Relaxed point defects in K2Zn2O3 (P21/c)

Each is one defect in a periodic cell, named by the atoms that it adds and removes. Nearby atoms may have rearranged, and its site needn't be the most stable one. Unless it was free, the lattice is the bulk crystal's, which may come from another functional.

One interstitial Ag atom (AgK24O36Zn24, charge +2, atomic moments summing to 0.9 μB), loosely relaxed in r2SCAN:
85
Lattice="0.6583 0 11.5359 8.4194 -6.1552 -5.7859 8.4194 6.1552 -5.7859" pbc="T T T"
K 14.259 -0.742 -8.242
O 12.628 2.149 -7.523
O 11.51 -1.046 -6.824
Zn 12.586 0.727 -6.156
K 9.666 2.38 -6.219
Ag 11.344 -3.081 -5.797
O 14.386 0.183 -5.781
K 13.761 -2.173 -5.373
Zn 10.167 -0.555 -5.335
Zn 16.139 -0.572 -5.34
O 11.344 0.911 -4.614
O 10.063 -2.222 -4.183
O 10.05 3.998 -4.063
K 8.415 -5.433 -3.342
Zn 5.385 -3.824 -3.347
K 8.34 0.835 -3.326
K 14.143 0.821 -3.301
Zn 5.384 2.399 -3.301
Zn 11.167 2.418 -3.298
Zn 11.278 -3.772 -3.236
O 7.17 -3.151 -2.983
O 12.9 3.119 -2.861
O 7.087 3.136 -2.824
Zn 8.872 -2.413 -2.505
K 5.916 -0.85 -2.474
K 11.717 -0.805 -2.489
Zn 8.872 3.807 -2.455
O 10.056 -3.91 -1.741
O 9.975 2.19 -1.711
O 4.201 2.212 -1.621
O 2.916 -0.922 -1.191
O 8.736 -0.901 -1.243
O 14.485 -0.937 -1.235
O 8.817 5.335 -1.203
K 7.191 -3.792 -0.471
Zn 4.094 0.544 -0.471
Zn 9.916 0.65 -0.453
Zn 15.616 0.557 -0.498
K 7.281 2.111 -0.499
K 12.882 2.253 -0.414
O 5.828 -0.065 -0.004
O 11.623 -0.069 0.001
K 4.587 -2.388 0.419
K 10.352 -2.339 0.441
Zn 7.594 -0.75 0.42
Zn 1.675 -0.736 0.352
Zn 13.364 -0.727 0.418
K 10.452 3.887 0.362
O 2.747 1.039 1.015
O 8.844 -5.227 1.183
O 8.747 0.789 1.184
O 14.518 0.802 1.153
O 13.277 -2.259 1.685
O 7.427 -2.237 1.708
O 7.579 3.97 1.664
Zn 8.544 -3.763 2.449
K 5.911 0.783 2.426
Zn 8.68 2.364 2.404
K 11.599 0.708 2.495
O 4.613 3.066 2.741
O 10.434 3.028 2.812
O 10.302 -3.08 3.008
Zn 12.056 -2.39 3.178
K 3.317 -0.712 3.239
Zn 12.169 3.726 3.244
K 9.192 5.328 3.247
Zn 6.234 -2.373 3.331
K 9.008 -0.79 3.305
Zn 6.371 3.749 3.295
O 7.493 2.226 4.031
O 7.33 -3.98 4.075
O 6.162 -0.795 4.547
K 9.551 -3.985 5.342
Zn 1.546 0.715 5.317
Zn 7.323 0.738 5.314
K 4.556 2.322 5.296
O 3.286 0.054 5.738
O 9.089 0.052 5.738
O 8.952 5.962 5.727
K 7.62 -2.113 6.238
Zn 4.996 -0.661 6.188
K 7.722 3.787 6.207
O 6.18 0.886 6.977
O 4.941 -2.204 7.442
K 3.198 0.797 8.226

One interstitial P atom (K24O36PZn24, charge -1), relaxed in r2SCAN:
85
Lattice="0.6583 0 11.5359 8.4194 -6.1552 -5.7859 8.4194 6.1552 -5.7859" pbc="T T T"
K 14.305 -0.907 -8.251
O 12.564 2.255 -7.538
O 11.188 -0.706 -7.065
Zn 12.448 0.722 -6.327
K 9.674 -3.859 -6.181
K 9.632 2.264 -6.192
O 14.242 0.203 -5.856
O 8.41 -6.138 -5.779
Zn 15.861 -0.777 -5.447
Zn 10.088 -0.677 -5.408
K 12.724 -1.714 -4.864
O 11.303 0.819 -4.612
O 10.023 -2.182 -4.073
O 10.114 3.888 -4.095
Zn 5.447 2.326 -3.49
K 14.274 0.808 -3.355
K 8.304 -5.364 -3.304
Zn 5.351 -3.758 -3.32
Zn 11.147 -3.803 -3.268
K 8.385 0.692 -3.338
Zn 11.191 2.323 -3.317
O 7.245 2.979 -3.19
O 7.087 -3.019 -2.915
O 12.948 2.994 -2.88
O 12.857 -3.07 -2.731
Zn 8.843 -2.374 -2.471
Zn 8.869 3.749 -2.548
K 5.769 -0.76 -2.422
K 11.593 -0.745 -2.386
O 9.929 -3.956 -1.674
O 10.014 2.165 -1.702
P 4.392 2.388 -1.476
O 14.588 -0.809 -1.276
O 8.76 -0.868 -1.162
O 8.703 5.227 -1.233
O 2.891 -0.924 -1.122
O 5.435 3.379 -0.794
K 7.381 2.074 -0.558
K 7.144 -3.811 -0.45
Zn 15.74 0.722 -0.461
Zn 9.924 0.665 -0.397
K 12.917 2.299 -0.426
Zn 4.053 0.543 -0.218
O 11.68 0.034 -0.006
O 5.804 -0.234 0.131
K 4.511 -2.444 0.431
K 10.445 -2.292 0.385
Zn 13.439 -0.673 0.373
K 10.324 3.848 0.407
Zn 7.597 -0.761 0.486
Zn 1.705 -0.723 0.481
O 8.663 -5.355 1.171
O 14.58 0.889 1.159
O 8.789 0.799 1.251
O 2.817 0.764 1.367
O 13.28 -2.187 1.556
O 7.475 -2.288 1.706
O 7.426 3.932 1.698
Zn 8.605 -3.817 2.415
K 5.731 0.877 2.419
K 11.587 0.865 2.395
Zn 8.573 2.382 2.444
O 10.335 -3.1 2.812
O 10.306 3.114 2.888
Zn 12.049 -2.3 3.244
Zn 6.269 -2.405 3.276
K 9.103 -0.846 3.301
Zn 6.237 3.758 3.309
Zn 12.072 3.781 3.296
K 9.055 5.381 3.275
K 3.297 -0.877 3.358
O 7.393 2.207 4.037
O 7.452 -3.928 4.072
O 6.084 -0.879 4.507
Zn 7.27 0.667 5.252
Zn 1.412 0.641 5.355
K 4.428 2.211 5.405
O 9.001 -0.018 5.731
O 3.162 -0.047 5.817
K 7.809 3.908 6.036
K 7.736 -2.271 6.166
Zn 4.945 -0.724 6.169
O 6.13 0.772 6.844
O 4.824 -2.216 7.453
K 3.216 0.771 8.286

One interstitial P atom (K24O36PZn24, charge +1), loosely relaxed in r2SCAN:
85
Lattice="0.6583 0 11.5359 8.4194 -6.1552 -5.7859 8.4194 6.1552 -5.7859" pbc="T T T"
K 14.357 -0.776 -8.306
O 12.435 2.348 -7.454
O 11.636 -0.696 -7.271
K 9.776 -4.212 -6.488
Zn 12.708 0.847 -6.314
K 9.658 2.297 -6.234
O 14.32 0.027 -5.798
O 8.344 6.05 -5.71
Zn 10.705 -0.532 -5.648
K 13.235 -2.353 -5.452
O 8.771 -0.866 -5.383
Zn 16.064 -0.651 -5.371
O 10.764 -2.321 -4.692
O 11.438 0.948 -4.655
P 9.15 -2.229 -4.504
O 10.031 3.868 -4.108
K 8.315 -5.191 -3.354
K 8.435 0.799 -3.372
Zn 11.294 -3.891 -3.314
K 14.124 0.727 -3.304
Zn 5.371 2.396 -3.301
Zn 11.2 2.395 -3.319
Zn 5.234 -3.791 -3.197
O 7.135 3.03 -2.886
O 12.959 3.069 -2.932
O 6.897 -3.07 -2.626
K 11.581 -0.89 -2.532
K 5.805 -0.727 -2.464
Zn 8.86 3.795 -2.489
Zn 8.649 -2.252 -2.301
O 10.024 -3.806 -1.766
O 4.159 2.195 -1.742
O 10.037 2.239 -1.694
O 14.598 -0.893 -1.208
O 2.835 -0.755 -1.195
O 8.765 5.339 -1.25
O 8.655 -0.734 -1.099
K 7.22 2.224 -0.459
K 12.807 2.272 -0.479
Zn 4.065 0.716 -0.422
Zn 9.913 0.711 -0.43
Zn 15.726 0.661 -0.449
K 7.048 -3.809 -0.232
O 11.664 -0.031 -0.099
O 5.814 0.047 0.01
K 4.49 -2.199 0.409
K 10.291 -2.194 0.415
Zn 13.413 -0.663 0.409
K 10.377 3.954 0.409
Zn 1.702 -0.724 0.486
Zn 7.549 -0.633 0.515
O 14.5 0.953 1.149
O 8.796 -5.256 1.163
O 2.916 0.762 1.236
O 8.793 0.858 1.252
O 13.382 -2.209 1.635
O 7.452 3.947 1.674
O 7.509 -2.144 1.76
K 11.557 0.9 2.334
K 5.76 0.782 2.434
Zn 8.618 2.416 2.409
Zn 8.641 -3.738 2.453
O 10.383 -2.968 2.824
O 4.587 3.039 2.887
O 10.306 3.172 2.887
Zn 12.167 -2.355 3.214
Zn 6.277 -2.424 3.258
K 3.243 -0.857 3.313
Zn 6.294 3.788 3.297
Zn 12.035 3.902 3.286
K 9.043 5.414 3.31
K 9.052 -0.789 3.487
O 7.416 -4.016 3.996
O 7.547 2.142 4.103
O 6.102 -0.859 4.55
Zn 6.937 0.775 5.223
Zn 1.457 0.777 5.254
K 4.331 2.431 5.377
O 3.209 0.094 5.688
K 7.201 -2.56 6.182
Zn 4.869 -0.675 6.192
K 7.753 3.834 6.198
O 6.109 0.859 6.93
O 4.76 -2.179 7.437
K 3.164 0.841 8.154

One interstitial P atom (K24O36PZn24, charge +3), loosely relaxed in r2SCAN:
85
Lattice="0.6583 0 11.5359 8.4194 -6.1552 -5.7859 8.4194 6.1552 -5.7859" pbc="T T T"
K 14.07 -0.91 -8.19
O 12.587 2.184 -7.557
O 11.281 -0.786 -6.969
Zn 10.152 4.735 -6.847
K 9.645 -3.865 -6.189
Zn 12.46 0.724 -6.226
K 9.617 2.003 -6.214
O 14.238 0.082 -5.848
O 8.357 -0.11 -5.686
K 12.92 -2.18 -5.299
Zn 10.133 -0.776 -5.327
Zn 15.949 -0.613 -5.349
O 10.512 4.202 -4.851
O 11.307 0.813 -4.563
O 10.074 -2.294 -4.072
K 14.14 0.779 -3.395
Zn 5.427 -3.787 -3.326
K 8.41 0.831 -3.285
Zn 11.329 2.276 -3.319
Zn 5.355 2.401 -3.302
Zn 11.142 -3.79 -3.225
K 7.972 -5.36 -2.914
O 7.16 3.117 -2.921
O 7.098 -2.978 -2.845
Zn 8.867 -2.354 -2.455
K 5.944 -0.715 -2.514
K 11.679 -0.866 -2.433
Zn 8.789 3.791 -2.232
O 10.106 2.37 -1.788
O 9.963 -3.95 -1.683
O 3.39 -0.738 -1.624
O 4.209 2.35 -1.638
O 8.818 -0.785 -1.183
O 14.536 -0.847 -1.198
O 8.774 5.266 -1.043
Zn 4.179 0.72 -0.557
Zn 15.337 0.853 -0.505
K 12.785 2.362 -0.504
K 7.074 -3.761 -0.365
Zn 9.921 0.777 -0.449
K 6.997 2.395 -0.342
O 5.887 0.096 0.016
O 11.665 0.083 -0.022
O 0.588 -0.242 0.081
K 4.667 -2.218 0.333
K 10.423 -2.252 0.418
Zn 13.332 -0.736 0.448
Zn 7.634 -0.602 0.4
K 10.351 3.919 0.572
O 8.697 -5.181 1.15
O 2.755 0.552 1.164
O 14.616 0.776 1.231
O 8.851 1.106 1.218
P 1.551 -0.516 1.345
O 13.215 -2.251 1.669
O 7.479 -2.09 1.707
O 7.407 4.037 1.759
Zn 8.608 -3.642 2.377
K 11.524 0.854 2.435
K 5.918 0.773 2.483
Zn 8.587 2.56 2.535
O 4.596 -3.092 2.795
O 10.303 -2.976 2.937
O 4.514 2.942 2.859
O 10.324 3.561 3.216
Zn 6.309 -2.352 3.3
Zn 12.059 -2.328 3.326
K 9.071 -0.702 3.322
Zn 6.215 3.73 3.336
K 8.613 5.735 3.28
K 3.493 -0.866 3.491
O 7.454 -4 4.048
O 7.467 2.247 4.136
O 6.156 -0.857 4.574
Zn 1.505 0.693 5.374
Zn 7.31 0.678 5.385
K 4.483 2.248 5.359
O 3.231 -0.027 5.833
K 7.76 -2.315 6.183
Zn 5.011 -0.656 6.228
K 7.762 3.939 6.186
O 6.126 0.906 6.968
O 5.004 -2.319 7.277
K 3.16 0.966 8.163
Zn 3.949 -2.421 8.861

One interstitial P atom (K24O36PZn24, atomic moments summing to 0.7 μB), loosely relaxed in r2SCAN:
85
Lattice="0.6583 0 11.5359 8.4194 -6.1552 -5.7859 8.4194 6.1552 -5.7859" pbc="T T T"
K 14.332 -0.877 -8.241
O 12.555 2.234 -7.542
O 11.258 -0.797 -7.06
Zn 12.482 0.712 -6.324
K 9.664 -3.85 -6.172
K 9.664 2.257 -6.209
O 14.276 0.19 -5.855
O 8.405 -6.12 -5.772
Zn 10.119 -0.69 -5.401
Zn 15.918 -0.732 -5.408
K 12.811 -1.704 -4.822
O 11.336 0.8 -4.628
O 10.043 -2.187 -4.072
O 10.08 3.861 -4.101
Zn 5.445 2.374 -3.567
K 8.315 -5.352 -3.301
Zn 5.347 -3.752 -3.323
Zn 11.147 -3.799 -3.256
K 8.382 0.712 -3.342
K 14.271 0.803 -3.341
Zn 11.201 2.316 -3.34
O 7.203 2.99 -3.115
O 7.082 -3.015 -2.913
O 12.958 2.995 -2.901
O 12.863 -3.089 -2.722
Zn 8.84 -2.366 -2.484
Zn 8.875 3.738 -2.534
K 5.782 -0.758 -2.438
K 11.584 -0.747 -2.37
O 9.922 -3.948 -1.672
O 10.023 2.164 -1.712
P 4.331 2.238 -1.545
O 14.59 -0.814 -1.251
O 8.743 -0.858 -1.176
O 8.71 5.223 -1.224
O 2.89 -0.955 -1.098
O 5.25 3.295 -0.885
K 7.187 -3.822 -0.458
K 7.368 2.215 -0.475
Zn 9.906 0.674 -0.404
Zn 15.735 0.737 -0.447
K 12.899 2.298 -0.434
Zn 3.991 0.484 -0.152
O 11.653 0.012 0.028
O 5.802 -0.136 0.095
K 4.585 -2.451 0.409
K 10.376 -2.294 0.37
Zn 13.433 -0.642 0.375
K 10.353 3.847 0.402
Zn 1.673 -0.748 0.485
Zn 7.583 -0.724 0.467
O 8.717 -5.35 1.185
O 8.768 0.82 1.245
O 14.57 0.896 1.16
O 2.78 0.761 1.382
O 13.31 -2.168 1.581
O 7.487 -2.269 1.689
O 7.384 3.939 1.699
Zn 8.617 -3.808 2.421
K 11.555 0.877 2.417
K 5.741 0.858 2.457
Zn 8.572 2.394 2.453
O 10.386 -3.118 2.821
O 10.299 3.141 2.881
Zn 12.048 -2.219 3.12
Zn 6.28 -2.408 3.275
K 3.291 -0.897 3.34
K 9.091 -0.846 3.293
Zn 12.075 3.773 3.296
K 8.986 5.361 3.306
Zn 6.233 3.746 3.351
O 7.472 -3.925 4.062
O 7.41 2.219 4.056
O 6.118 -0.885 4.515
Zn 1.433 0.637 5.328
Zn 7.295 0.669 5.258
K 4.389 2.227 5.419
O 9.036 -0.017 5.719
O 3.181 -0.051 5.779
K 7.846 3.913 6.064
K 7.751 -2.27 6.167
Zn 4.958 -0.721 6.155
O 6.137 0.789 6.846
O 4.823 -2.205 7.454
K 3.099 0.67 8.248

One interstitial P atom (K24O36PZn24, charge +2, atomic moments summing to 0.6 μB), loosely relaxed in r2SCAN:
85
Lattice="0.6583 0 11.5359 8.4194 -6.1552 -5.7859 8.4194 6.1552 -5.7859" pbc="T T T"
K 14.33 -0.781 -8.297
O 12.458 2.351 -7.45
O 11.607 -0.71 -7.268
K 9.751 -4.193 -6.473
Zn 12.703 0.848 -6.315
K 9.66 2.358 -6.247
O 14.29 -0.005 -5.787
Zn 10.708 -0.489 -5.663
O 8.346 6.075 -5.721
K 13.227 -2.373 -5.444
Zn 16.05 -0.666 -5.375
O 8.761 -0.937 -5.326
O 11.401 0.955 -4.65
O 10.737 -2.289 -4.62
P 9.192 -2.166 -4.42
O 10.032 3.885 -4.104
K 8.407 0.846 -3.363
K 8.313 -5.265 -3.339
Zn 11.339 -3.947 -3.27
K 14.17 0.734 -3.304
Zn 5.366 2.406 -3.297
Zn 11.198 2.407 -3.311
Zn 5.228 -3.803 -3.209
O 7.129 3.052 -2.888
O 12.971 3.055 -2.944
O 6.924 -3.104 -2.66
K 11.671 -0.865 -2.49
K 5.812 -0.746 -2.488
Zn 8.86 3.805 -2.487
Zn 8.631 -2.398 -2.163
O 10.023 -3.81 -1.772
O 4.145 2.199 -1.744
O 10.027 2.239 -1.701
O 14.584 -0.895 -1.215
O 2.825 -0.755 -1.205
O 8.695 -0.761 -1.173
O 8.76 5.34 -1.242
Zn 15.715 0.651 -0.468
K 7.216 2.241 -0.462
K 12.813 2.278 -0.485
Zn 4.069 0.705 -0.448
Zn 9.926 0.72 -0.438
K 6.955 -3.829 -0.206
O 11.667 -0.02 -0.085
O 5.826 0.041 -0.033
K 4.465 -2.177 0.418
Zn 13.415 -0.655 0.418
K 10.389 3.956 0.396
K 10.312 -2.177 0.45
Zn 1.697 -0.722 0.475
Zn 7.559 -0.638 0.464
O 14.51 0.955 1.146
O 8.766 -5.243 1.151
O 2.912 0.779 1.22
O 8.786 0.843 1.22
O 13.368 -2.2 1.64
O 7.51 -2.134 1.732
O 7.454 3.938 1.67
K 11.556 0.894 2.34
Zn 8.633 -3.728 2.438
K 5.794 0.77 2.399
Zn 8.629 2.411 2.385
O 10.36 -2.957 2.854
O 4.595 3.027 2.894
O 10.316 3.164 2.868
Zn 6.284 -2.421 3.245
Zn 12.154 -2.367 3.207
K 3.263 -0.861 3.312
Zn 6.314 3.766 3.304
Zn 12.04 3.902 3.272
K 9.05 5.409 3.295
K 9.025 -0.769 3.463
O 7.434 -3.996 4.008
O 7.559 2.151 4.088
O 6.12 -0.86 4.552
Zn 6.906 0.806 5.205
Zn 1.446 0.762 5.272
K 4.331 2.448 5.392
O 3.214 0.112 5.679
K 7.209 -2.573 6.179
Zn 4.872 -0.662 6.189
K 7.749 3.85 6.197
O 6.118 0.87 6.93
O 4.78 -2.176 7.431
K 3.155 0.845 8.149

One interstitial F atom (FK24O36Zn24, charge -1), loosely relaxed in r2SCAN:
85
Lattice="0.6583 0 11.5359 8.4194 -6.1552 -5.7859 8.4194 6.1552 -5.7859" pbc="T T T"
K 14.275 -0.806 -8.246
O 12.593 2.179 -7.51
O 11.348 -0.901 -6.982
K 9.802 -3.826 -6.251
Zn 12.495 0.684 -6.228
K 9.693 2.4 -6.195
O 14.24 -0.028 -5.778
K 12.98 -2.309 -5.368
Zn 10.164 -0.652 -5.368
Zn 15.992 -0.73 -5.354
F 7.889 -4.02 -4.83
O 11.331 0.89 -4.616
O 10.08 -2.118 -4.042
O 10.111 3.969 -4.035
K 8.52 -5.636 -3.263
Zn 5.454 -3.777 -3.312
Zn 11.147 -3.742 -3.331
K 8.4 0.754 -3.313
K 14.264 0.795 -3.298
Zn 5.381 2.382 -3.331
Zn 11.248 2.407 -3.344
O 12.916 -3.099 -2.903
O 7.143 3.058 -2.897
O 6.952 -2.829 -2.609
Zn 8.803 -2.406 -2.524
K 11.725 -0.751 -2.48
K 5.701 -0.654 -2.45
Zn 8.909 3.71 -2.455
O 9.956 -3.979 -1.728
O 4.204 2.187 -1.719
O 10.064 2.185 -1.726
O 3.029 -0.896 -1.194
O 14.543 -0.876 -1.244
O 8.803 -0.841 -1.202
O 8.788 5.196 -1.123
K 13.032 2.242 -0.469
K 7.126 -3.924 -0.373
Zn 4.092 0.705 -0.392
Zn 9.93 0.684 -0.437
K 7.126 2.283 -0.439
Zn 15.943 0.868 -0.269
O 5.85 0.036 0.017
O 11.675 -0.001 -0.002
K 10.398 -2.295 0.343
K 4.676 -2.317 0.368
Zn 1.812 -0.721 0.389
Zn 7.602 -0.695 0.378
Zn 13.447 -0.679 0.38
K 10.511 3.825 0.375
O 8.731 -5.315 1.198
O 14.536 0.825 1.213
O 2.908 0.87 1.196
O 8.752 0.865 1.184
O 7.485 -2.201 1.667
O 13.332 -2.224 1.663
O 7.407 3.896 1.663
K 5.827 0.838 2.427
K 11.638 0.779 2.446
Zn 8.628 2.395 2.422
Zn 8.621 -3.766 2.459
O 10.396 -3.083 2.79
O 10.379 3.098 2.841
O 4.575 -3.058 2.864
Zn 12.138 -2.396 3.25
Zn 6.325 -2.356 3.308
K 3.345 -0.762 3.298
K 9.13 -0.811 3.287
Zn 12.155 3.744 3.259
Zn 6.244 3.785 3.298
K 9.004 5.328 3.254
O 7.437 -3.903 4.047
O 7.438 2.262 4.024
O 6.133 -0.777 4.512
Zn 7.329 0.77 5.271
K 4.486 2.313 5.347
Zn 1.469 0.673 5.361
O 9.114 0.134 5.695
O 9.117 5.906 5.673
O 3.232 0.039 5.77
Zn 4.973 -0.654 6.159
K 7.716 3.849 6.164
K 7.641 -1.902 6.355
O 6.165 0.881 6.904
O 4.875 -2.2 7.403
K 3.148 0.739 8.266

One interstitial F atom (FK24O36Zn24, charge +1), loosely relaxed in r2SCAN:
85
Lattice="0.6583 0 11.5359 8.4194 -6.1552 -5.7859 8.4194 6.1552 -5.7859" pbc="T T T"
K 14.321 -0.799 -8.277
O 12.613 2.248 -7.521
O 11.316 -0.828 -7.003
K 9.708 -3.585 -6.257
Zn 12.485 0.714 -6.277
K 9.652 2.303 -6.185
O 14.23 0.028 -5.841
K 12.944 -2.213 -5.375
Zn 15.968 -0.657 -5.379
Zn 10.164 -0.632 -5.357
O 9.279 4.482 -4.791
O 11.348 0.866 -4.604
O 10.07 -2.145 -4.075
O 10.165 3.893 -3.757
K 8.444 -5.457 -3.439
Zn 5.377 -3.788 -3.352
Zn 11.196 -3.712 -3.358
K 14.21 0.868 -3.429
K 8.377 0.768 -3.306
Zn 5.382 2.364 -3.308
Zn 11.25 2.23 -3.22
O 7.152 -3.157 -2.97
O 7.137 3.039 -2.88
O 12.916 3.097 -2.868
Zn 8.864 -2.412 -2.501
K 5.871 -0.848 -2.493
K 11.719 -0.793 -2.463
Zn 8.826 3.692 -2.279
O 10.014 -3.989 -1.782
O 4.192 2.328 -1.723
O 10.042 2.164 -1.643
O 3.03 -0.756 -1.373
O 14.547 -0.782 -1.282
O 8.728 -0.904 -1.204
O 8.713 5.308 -1.196
Zn 15.476 0.852 -0.599
K 7.082 -3.852 -0.483
Zn 4.18 0.806 -0.531
Zn 9.857 0.647 -0.4
K 7.019 2.294 -0.379
K 12.77 2.316 -0.41
O 5.811 -0.02 -0.029
O 11.619 -0.021 0.006
Zn 1.932 -0.408 0.133
K 10.411 -2.337 0.317
K 4.515 -2.288 0.425
Zn 7.558 -0.714 0.4
Zn 13.362 -0.683 0.399
K 10.355 3.914 0.432
O 14.57 0.839 1.12
O 2.898 0.993 1.053
O 8.723 -5.264 1.157
O 8.675 0.877 1.193
O 13.333 -2.22 1.626
O 7.397 -2.214 1.662
O 7.461 3.972 1.674
Zn 8.61 -3.711 2.38
K 5.873 0.831 2.415
K 11.563 0.824 2.45
Zn 8.607 2.408 2.459
O 10.359 -2.997 2.797
O 4.54 3.071 2.855
O 10.347 3.127 2.888
Zn 12.121 -2.303 3.206
Zn 12.126 3.776 3.221
Zn 6.247 -2.343 3.303
K 9.053 -0.771 3.278
K 3.37 -0.662 3.261
Zn 6.271 3.803 3.264
K 9.06 5.393 3.258
O 7.434 -3.851 4.015
O 7.42 2.267 4.07
O 6.146 -0.8 4.539
Zn 1.472 0.681 5.312
Zn 7.319 0.725 5.328
K 4.511 2.261 5.311
F 9.047 -5.76 5.508
O 3.224 -0.008 5.745
O 9.062 0.015 5.747
K 7.758 -2.236 6.163
Zn 4.981 -0.685 6.176
K 7.558 3.894 6.177
O 6.138 0.859 6.95
O 4.9 -2.233 7.411
K 3.2 0.898 8.153

One interstitial F atom (FK24O36Zn24, atomic moments summing to 0.9 μB), loosely relaxed in r2SCAN:
85
Lattice="0.6583 0 11.5359 8.4194 -6.1552 -5.7859 8.4194 6.1552 -5.7859" pbc="T T T"
K 14.259 -0.835 -8.244
O 12.631 2.224 -7.502
O 11.365 -0.879 -6.985
K 9.786 -3.819 -6.228
Zn 12.509 0.706 -6.24
K 9.697 2.404 -6.198
O 14.257 0.003 -5.803
K 12.996 -2.281 -5.363
Zn 15.999 -0.708 -5.358
Zn 10.174 -0.637 -5.381
F 7.77 -4.153 -4.929
O 11.337 0.908 -4.629
O 10.078 -2.137 -4.066
O 10.095 3.986 -4.036
Zn 5.413 -3.808 -3.346
Zn 11.184 -3.739 -3.327
K 8.39 0.768 -3.329
K 14.228 0.801 -3.331
Zn 5.386 2.365 -3.318
Zn 11.229 2.408 -3.341
K 8.484 -5.577 -3.216
O 12.931 -3.042 -2.887
O 7.144 3.059 -2.891
O 7.073 -2.99 -2.766
Zn 8.883 -2.393 -2.492
K 11.705 -0.728 -2.496
K 5.794 -0.746 -2.447
Zn 8.898 3.727 -2.443
O 10.002 -3.974 -1.722
O 4.212 2.208 -1.704
O 10.045 2.174 -1.737
O 2.993 -0.877 -1.181
O 8.759 -0.865 -1.211
O 14.61 -0.818 -1.203
O 8.8 5.209 -1.124
K 13 2.236 -0.461
K 7.115 -3.884 -0.387
Zn 4.107 0.71 -0.419
Zn 9.908 0.68 -0.441
Zn 15.826 0.769 -0.354
K 7.111 2.298 -0.425
O 5.85 0.02 0
O 11.648 -0.019 -0.013
K 4.637 -2.298 0.411
K 10.4 -2.308 0.371
Zn 1.829 -0.695 0.432
Zn 7.599 -0.684 0.416
Zn 13.407 -0.705 0.401
K 10.499 3.819 0.372
O 8.726 -5.286 1.182
O 14.48 0.784 1.228
O 2.927 0.871 1.199
O 8.743 0.879 1.177
O 13.312 -2.257 1.651
O 7.469 -2.195 1.674
O 7.421 3.932 1.682
K 11.636 0.793 2.445
K 5.817 0.86 2.425
Zn 8.622 2.413 2.429
Zn 8.611 -3.758 2.462
O 10.382 -3.076 2.827
O 10.38 3.107 2.846
O 4.545 -3.053 2.884
K 9.058 5.365 3.236
Zn 6.305 -2.361 3.312
Zn 12.132 -2.388 3.26
K 3.341 -0.756 3.324
K 9.126 -0.795 3.278
Zn 6.268 3.816 3.32
Zn 12.15 3.757 3.267
O 7.398 -3.933 4.018
O 7.435 2.276 4.037
O 6.141 -0.778 4.515
Zn 7.332 0.767 5.275
K 4.499 2.275 5.339
Zn 1.487 0.672 5.375
O 9.122 0.14 5.689
O 9.122 5.909 5.701
O 3.244 0.015 5.796
Zn 4.997 -0.67 6.175
K 7.726 3.828 6.188
K 7.701 -1.938 6.288
O 6.19 0.854 6.933
O 4.909 -2.213 7.43
K 3.185 0.776 8.26

One interstitial Ni atom (K24NiO36Zn24, charge +2, atomic moments summing to 1.9 μB), loosely relaxed in r2SCAN:
85
Lattice="0.6583 0 11.5359 8.4194 -6.1552 -5.7859 8.4194 6.1552 -5.7859" pbc="T T T"
K 14.257 -0.769 -8.299
O 12.628 2.262 -7.474
O 11.315 -0.813 -7.025
K 9.596 -3.812 -6.246
Zn 12.498 0.741 -6.24
K 9.664 2.278 -6.221
O 8.424 -0.029 -5.753
O 14.255 0.026 -5.839
K 12.973 -2.172 -5.469
Zn 10.196 -0.651 -5.352
Zn 16.006 -0.662 -5.413
O 11.347 0.852 -4.596
O 10.047 -2.154 -4.057
O 10.083 3.945 -4.114
K 14.256 0.784 -3.369
Zn 5.376 2.444 -3.367
K 8.335 -5.357 -3.307
Zn 5.365 -3.762 -3.329
Zn 11.011 -3.703 -3.325
K 8.423 0.851 -3.33
Zn 11.219 2.366 -3.323
O 7.105 -3.073 -2.871
O 12.977 3.037 -2.914
O 7.124 3.112 -2.912
Zn 8.815 -2.333 -2.458
K 11.817 -0.825 -2.517
Zn 8.883 3.805 -2.502
K 5.909 -0.786 -2.43
O 4.178 2.3 -1.76
O 10.005 -3.87 -1.689
O 10.029 2.259 -1.716
O 14.504 -0.955 -1.298
O 2.857 -0.843 -1.231
O 8.642 -0.787 -1.23
O 8.772 5.317 -1.229
Zn 3.891 0.703 -0.822
Zn 9.915 0.735 -0.476
Zn 15.702 0.675 -0.475
K 7.131 2.334 -0.462
K 7.055 -3.842 -0.407
K 12.865 2.316 -0.424
O 11.637 -0.009 -0.084
O 5.594 0.212 0.226
K 4.521 -2.259 0.441
K 10.413 -2.27 0.385
Zn 1.679 -0.728 0.405
Zn 7.666 -0.705 0.422
Zn 13.387 -0.699 0.361
K 10.389 3.923 0.39
O 8.732 -5.26 1.144
O 2.809 0.936 1.135
O 14.529 0.867 1.121
O 8.737 0.876 1.168
Ni 4.67 1.223 1.464
O 13.269 -2.211 1.615
O 7.431 -2.123 1.721
O 7.473 3.947 1.655
Zn 8.611 -3.746 2.408
K 11.691 0.851 2.38
Zn 8.67 2.444 2.428
O 4.626 2.67 2.613
O 10.36 -3.067 2.836
K 6.659 0.352 2.757
O 10.387 3.11 2.858
Zn 12.097 -2.329 3.229
K 3.308 -0.843 3.323
K 9.317 -0.792 3.346
Zn 6.374 3.686 3.272
Zn 12.131 3.769 3.271
K 9.111 5.41 3.265
Zn 6.289 -2.486 3.401
O 7.474 -3.987 4.038
O 7.516 2.229 4.135
O 6.201 -0.99 4.722
Zn 1.488 0.704 5.312
K 4.555 2.269 5.257
Zn 7.348 0.685 5.501
O 9.05 -6.129 5.746
O 3.255 0.033 5.712
K 7.834 -2.332 6.202
Zn 4.971 -0.702 6.229
K 7.801 3.91 6.173
O 6.109 0.868 7.001
O 4.891 -2.203 7.49
K 3.142 0.858 8.097
